Relaxed crystal structures

Ti8FeCu3 (P4/mmm), relaxed in r2SCAN:
{"group": "P4/mmm", "cell": {"a": 2.937, "c": 20.765}, "sites": [["Ti", "2g", 0, 0, 0.1618], ["Ti", "2g", 0, 0, 0.3271], ["Ti", "2h", 0.5, 0.5, 0.0709], ["Ti", "2h", 0.5, 0.5, 0.4177], ["Fe", "1a", 0, 0, 0], ["Cu", "1b", 0, 0, 0.5], ["Cu", "2h", 0.5, 0.5, 0.2446]]}

Ti8MnCu3 (P4/mmm), relaxed in r2SCAN:
{"group": "P4/mmm", "cell": {"a": 2.909, "c": 21.93}, "sites": [["Ti", "2g", 0, 0, 0.1761], ["Ti", "2g", 0, 0, 0.3341], ["Ti", "2h", 0.5, 0.5, 0.0858], ["Ti", "2h", 0.5, 0.5, 0.4209], ["Mn", "1a", 0, 0, 0], ["Cu", "1b", 0, 0, 0.5], ["Cu", "2h", 0.5, 0.5, 0.2552]]}
